Relaxed structures: Im-3m Na(110) on Pnma Pt3Ge2(100)

13 cells of Na(110) on 3 of Pt3Ge2(100), with [1-12] along [01-1]; the film is strained by +0.0% and −2.9% in the plane and +1.4% along its normal. The learned potential PET-MAD placed the film on the substrate, for up to three pairs of terminations. DFT then relaxed up to 6 Å on each side of the interface, with the rest of the substrate held and the rest of the film rigid, and the same atoms of each slab alone.

The interface (Ge48Na52Pt72), relaxed in r2SCAN+rVV10:
172
Lattice="6.879 7.5684 0 -13.758 7.5684 0 0 0 35.84" pbc="T T F"
Pt -1.16 1.89 7.119
Pt -10.878 9.457 7.123
Pt -8.039 9.459 7.119
Pt -3.999 9.457 7.123
Pt -1.16 9.459 7.119
Pt 2.88 9.457 7.123
Ge -6.014 3.503 7.411
Ge 0.865 3.503 7.411
Ge -12.897 7.843 7.399
Ge -6.018 7.843 7.399
Ge 0.861 7.843 7.399
Ge -6.014 11.072 7.411
Ge -2.585 4.021 7.515
Ge -9.461 7.329 7.521
Ge -2.582 7.329 7.521
Ge 4.297 7.329 7.521
Ge -9.464 11.589 7.515
Ge -2.585 11.589 7.515
Pt -7.453 5.672 7.759
Pt -4.573 5.674 7.788
Pt -0.574 5.672 7.759
Pt 2.307 5.674 7.788
Pt -7.453 13.24 7.759
Pt -4.573 13.242 7.788
Pt -4.318 3.363 9.421
Pt -0.861 3.375 9.402
Pt 2.561 3.363 9.421
Pt -11.203 7.985 9.417
Pt -7.731 7.973 9.399
Pt -4.324 7.985 9.417
Pt -0.852 7.973 9.399
Pt 2.555 7.985 9.417
Pt 6.027 7.973 9.399
Pt -7.74 10.944 9.402
Pt -4.318 10.931 9.421
Pt -0.861 10.944 9.402
Ge -7.724 5.675 10.343
Ge -0.845 5.675 10.343
Ge -7.724 13.243 10.343
Ge -4.311 5.675 10.376
Ge 2.568 5.675 10.376
Ge -4.311 13.244 10.376
Ge -2.568 1.888 10.575
Ge 0.834 1.892 10.618
Ge -9.447 9.456 10.575
Ge -6.045 9.46 10.618
Ge -2.568 9.456 10.575
Ge 0.834 9.46 10.618
Pt -6.032 4.233 11.625
Pt -2.567 4.236 11.607
Pt 0.847 4.233 11.625
Pt -12.914 7.118 11.627
Pt -9.446 7.115 11.607
Pt -6.035 7.118 11.627
Pt -2.567 7.115 11.607
Pt 0.844 7.118 11.627
Pt 4.312 7.115 11.607
Pt -9.446 11.804 11.607
Pt -6.032 11.802 11.625
Pt -2.567 11.804 11.607
Pt -2.394 1.877 13.108
Pt 0.665 1.897 13.114
Pt -9.278 9.453 13.098
Pt -6.211 9.467 13.102
Pt -2.388 9.452 13.103
Pt 0.669 9.475 13.112
Ge -4.285 3.615 13.487
Ge 2.576 3.613 13.505
Ge -11.183 7.735 13.499
Ge -4.289 7.738 13.492
Ge 2.582 7.73 13.488
Ge -4.283 11.184 13.482
Ge -0.884 3.955 13.592
Ge -7.738 7.391 13.584
Ge -0.86 7.398 13.603
Ge 6.005 7.392 13.602
Ge -7.754 11.525 13.591
Ge -0.856 11.521 13.605
Pt 1.009 5.647 14.026
Pt -9.621 5.688 14.016
Pt -5.853 5.653 14.024
Pt -2.746 5.694 14.04
Pt 4.124 5.689 14.03
Pt -5.86 13.228 14.008
Pt -12.903 8.027 15.437
Pt -6.002 8.036 15.414
Pt 0.912 8.038 15.415
Pt -9.48 10.882 15.444
Pt -2.582 10.89 15.444
Pt -5.945 3.278 15.491
Pt -2.614 3.316 15.45
Pt 0.809 3.257 15.485
Pt 4.258 8.05 15.504
Pt -9.475 8.059 15.468
Pt -2.587 8.069 15.493
Pt -5.975 10.854 15.45
Ge -5.971 13.191 16.542
Ge -5.985 5.618 16.562
Ge 0.836 5.561 16.552
Ge -9.463 5.731 16.588
Ge 4.264 5.711 16.622
Ge -2.603 5.781 16.635
Ge -7.725 9.452 16.703
Ge -0.828 9.476 16.724
Ge -0.92 1.881 16.791
Ge -11.2 9.445 16.755
Ge -4.293 9.476 16.776
Ge 2.608 9.457 16.861
Pt -0.966 4.228 17.632
Pt 2.591 4.187 17.613
Pt -11.234 7.138 17.635
Pt -7.663 7.128 17.583
Pt 2.434 7.088 17.625
Pt 6.099 7.08 17.579
Pt -4.422 7.176 17.634
Pt -0.725 7.151 17.57
Pt -7.736 11.776 17.558
Pt -4.249 11.801 17.629
Pt -0.878 11.81 17.591
Pt -4.227 4.243 17.662
Na 0.824 1.846 19.235
Na -9.441 9.35 19.177
Na -6.029 9.486 19.224
Na -2.58 9.863 19.236
Na 0.842 9.446 19.291
Na 4.301 8.392 19.404
Na -9.447 5.772 19.648
Na -6.02 13.197 19.633
Na 4.331 5.291 19.682
Na 0.827 5.55 19.659
Na -6.011 5.663 19.66
Na -2.527 6.67 19.734
Na -2.625 3.738 20.041
Na -4.934 8.062 22.578
Na -10.986 8.47 22.566
Na -7.779 10.397 22.61
Na 0.033 3.247 22.693
Na -5.506 3.92 22.75
Na 0.642 7.46 22.67
Na -1.796 9.859 22.748
Na -7.367 14.414 22.741
Na -4.521 12.034 22.756
Na 3.163 5.006 22.938
Na -8.124 6.363 22.905
Na 3.771 9.054 22.913
Na -2.409 5.686 23.088
Na -0.092 1.302 25.839
Na -2.738 3.631 25.839
Na 0.437 5.377 25.839
Na -5.384 5.959 25.839
Na -11.204 6.542 25.839
Na 3.612 7.124 25.839
Na -2.209 7.706 25.839
Na -8.029 8.288 25.839
Na 0.966 9.453 25.839
Na -4.854 10.035 25.839
Na -10.675 10.617 25.839
Na -1.68 11.781 25.839
Na -7.5 12.363 25.839
Na 0.173 3.344 28.836
Na -5.648 3.926 28.836
Na 3.348 5.09 28.836
Na -2.473 5.672 28.836
Na -8.294 6.255 28.836
Na 0.702 7.419 28.836
Na -5.119 8.001 28.836
Na -10.94 8.583 28.836
Na 3.877 9.166 28.836
Na -1.944 9.748 28.836
Na -7.765 10.33 28.836
Na -4.59 12.076 28.836
Na -7.236 14.405 28.836

The strained slab of Im-3m Na(110) alone (Na52), relaxed in r2SCAN+rVV10:
52
Lattice="6.879 7.5684 0 -13.758 7.5684 0 0 0 22.4" pbc="T T F"
Na -0.133 1.313 6.706
Na -2.748 3.641 6.732
Na -5.378 5.963 6.726
Na -11.227 6.539 6.732
Na 3.584 7.143 6.748
Na -2.216 7.721 6.721
Na -8.059 8.25 6.734
Na 0.938 9.47 6.726
Na -4.882 10.009 6.737
Na -10.692 10.626 6.725
Na -1.69 11.754 6.709
Na -7.52 12.375 6.714
Na 0.444 5.37 6.764
Na 0.144 3.351 9.706
Na -5.676 3.935 9.696
Na 3.315 5.08 9.718
Na -2.489 5.708 9.711
Na -8.295 6.247 9.748
Na 0.738 7.443 9.707
Na -5.134 7.966 9.713
Na -10.973 8.593 9.67
Na 3.904 9.158 9.702
Na -1.982 9.746 9.708
Na -7.768 10.337 9.669
Na -4.631 12.113 9.716
Na -7.284 14.421 9.683
Na -0.097 1.302 12.697
Na -2.743 3.631 12.697
Na 0.432 5.377 12.697
Na -5.388 5.959 12.697
Na -11.209 6.542 12.697
Na 3.607 7.124 12.697
Na -2.214 7.706 12.697
Na -8.034 8.288 12.697
Na 0.961 9.452 12.697
Na -4.859 10.035 12.697
Na -10.68 10.617 12.697
Na -1.684 11.781 12.697
Na -7.505 12.363 12.697
Na 0.168 3.344 15.694
Na -5.653 3.926 15.694
Na 3.343 5.09 15.694
Na -2.478 5.672 15.694
Na -8.299 6.255 15.694
Na 0.697 7.419 15.694
Na -5.124 8.001 15.694
Na -10.944 8.583 15.694
Na 3.872 9.165 15.694
Na -1.949 9.748 15.694
Na -7.769 10.33 15.694
Na -4.595 12.076 15.694
Na -7.24 14.405 15.694

The interface (Ge48Na52Pt72), relaxed in r2SCAN+rVV10:
172
Lattice="6.879 7.5684 0 -13.758 7.5684 0 0 0 35.84" pbc="T T F"
Pt -2.594 3.317 7.029
Pt -9.476 8.036 7.034
Pt -2.597 8.036 7.034
Pt 4.282 8.036 7.034
Pt -9.473 10.885 7.029
Pt -2.594 10.885 7.029
Pt -6.004 3.321 7.088
Pt 0.875 3.321 7.088
Pt -12.878 8.034 7.091
Pt -5.999 8.034 7.091
Pt 0.88 8.034 7.091
Pt -6.004 10.889 7.088
Ge -9.467 5.676 7.671
Ge -2.588 5.676 7.671
Ge 4.291 5.676 7.671
Ge -6.02 5.676 7.768
Ge 0.859 5.676 7.768
Ge -6.02 13.244 7.768
Ge -0.873 1.891 8.002
Ge -11.159 9.464 8.047
Ge -7.752 9.459 8.002
Ge -4.28 9.464 8.047
Ge -0.873 9.459 8.002
Ge 2.599 9.464 8.047
Pt -7.781 4.281 9.112
Pt -4.265 4.285 9.133
Pt -0.902 4.281 9.112
Pt 2.614 4.285 9.133
Pt -11.153 7.067 9.134
Pt -7.779 7.068 9.108
Pt -4.274 7.067 9.134
Pt -0.9 7.068 9.108
Pt 2.605 7.067 9.134
Pt 5.979 7.068 9.108
Pt -7.781 11.85 9.112
Pt -4.265 11.854 9.133
Pt -1.01 1.892 10.539
Pt -7.889 9.461 10.539
Pt -1.01 9.461 10.539
Pt -11.012 9.463 10.57
Pt -4.133 9.463 10.57
Pt 2.746 9.463 10.57
Ge -6.015 3.623 10.996
Ge 0.864 3.623 10.996
Ge -12.895 7.734 10.994
Ge -6.016 7.734 10.994
Ge 0.863 7.734 10.994
Ge -6.015 11.192 10.996
Ge -2.579 3.95 11.077
Ge -9.458 7.405 11.068
Ge -2.579 7.405 11.068
Ge 4.3 7.405 11.068
Ge -9.458 11.518 11.077
Ge -2.579 11.518 11.077
Pt -7.545 5.679 11.476
Pt -4.472 5.679 11.51
Pt -0.666 5.679 11.476
Pt 2.407 5.679 11.51
Pt -7.545 13.248 11.476
Pt -4.472 13.247 11.51
Pt -0.869 8.031 12.94
Pt 6.015 8.037 12.948
Pt -7.72 10.887 12.947
Pt -0.838 10.896 12.944
Pt -4.278 3.331 12.998
Pt -0.856 3.326 12.957
Pt 2.577 3.325 12.992
Pt -11.19 8.034 12.992
Pt -7.732 8.03 12.957
Pt -4.326 8.029 12.999
Pt 2.594 8.032 12.986
Pt -4.318 10.895 12.989
Ge -7.691 5.689 13.977
Ge -4.317 5.682 14.047
Ge -0.862 5.668 13.974
Ge 2.582 5.666 14.034
Ge -7.704 13.242 13.973
Ge -4.334 13.25 14.038
Ge -2.555 1.905 14.215
Ge 0.839 1.893 14.209
Ge -6.039 9.441 14.229
Ge -9.438 9.462 14.178
Ge -2.571 9.465 14.157
Ge 0.858 9.465 14.174
Pt -2.556 7.155 15.14
Pt 0.828 7.151 15.121
Pt -2.537 11.783 15.117
Pt -6.032 4.198 15.168
Pt -2.538 4.178 15.234
Pt 0.814 4.169 15.189
Pt -12.95 7.178 15.181
Pt -9.409 7.163 15.159
Pt 4.355 7.179 15.172
Pt -6.061 11.695 15.209
Pt -9.39 11.764 15.157
Pt -6.061 7.202 15.271
Pt -2.282 9.473 16.8
Pt 0.599 9.453 16.795
Pt 0.604 1.897 16.935
Ge 2.604 3.597 16.925
Ge -11.182 7.764 16.926
Ge 2.585 7.758 16.898
Pt -9.206 9.456 16.86
Ge -4.28 11.148 16.928
Pt -2.327 1.896 17.022
Ge -4.28 3.604 17.016
Ge -4.293 7.738 16.998
Ge -0.815 7.338 17.138
Ge -0.891 11.601 17.133
Ge -0.844 4.058 17.222
Ge -7.762 7.296 17.242
Ge 6.011 7.329 17.215
Pt -6.277 9.445 17.157
Ge -7.727 11.594 17.212
Pt -9.784 5.663 17.522
Pt 1.183 5.705 17.532
Pt -5.788 5.567 17.639
Pt 4.065 5.657 17.573
Pt -2.781 5.777 17.6
Pt -5.781 13.257 17.57
Na -2.505 8.491 19.517
Na 0.523 10.217 19.544
Na -0.708 1.999 19.599
Na -8.266 9.506 19.595
Na -5.581 7.505 19.74
Na 3.045 7.623 19.715
Na -4.958 11.262 19.715
Na 2.533 4.088 19.795
Na -8.168 5.427 19.84
Na -0.537 5.856 19.821
Na -11.343 7.296 19.793
Na -7.777 13.267 19.835
Na -3.659 4.418 19.919
Na 0.316 8.281 22.727
Na -2.262 10.634 22.7
Na -3.406 2.376 22.823
Na -6.002 4.836 22.815
Na -2.863 6.612 22.817
Na -11.313 9.494 22.801
Na -0.266 4.149 22.893
Na 2.961 5.945 22.91
Na -8.605 7.278 22.855
Na 6.172 7.724 22.867
Na -5.445 9.024 22.878
Na -8.128 11.237 22.864
Na -4.905 13 22.91
Na -0.47 2.21 25.875
Na 2.705 3.956 25.875
Na -3.116 4.539 25.875
Na -8.936 5.121 25.875
Na 0.059 6.285 25.875
Na -5.761 6.867 25.875
Na -11.582 7.45 25.875
Na 3.234 8.032 25.875
Na -2.586 8.614 25.875
Na -8.407 9.196 25.875
Na 0.589 10.361 25.875
Na -5.232 10.943 25.875
Na -7.878 13.271 25.875
Na -3.38 2.505 28.872
Na -0.205 4.252 28.872
Na -6.026 4.834 28.872
Na 2.97 5.998 28.872
Na -2.851 6.58 28.872
Na -8.672 7.162 28.872
Na 6.145 7.745 28.872
Na 0.324 8.327 28.872
Na -5.497 8.909 28.872
Na -11.317 9.491 28.872
Na -2.322 10.656 28.872
Na -8.142 11.238 28.872
Na -4.967 12.984 28.872
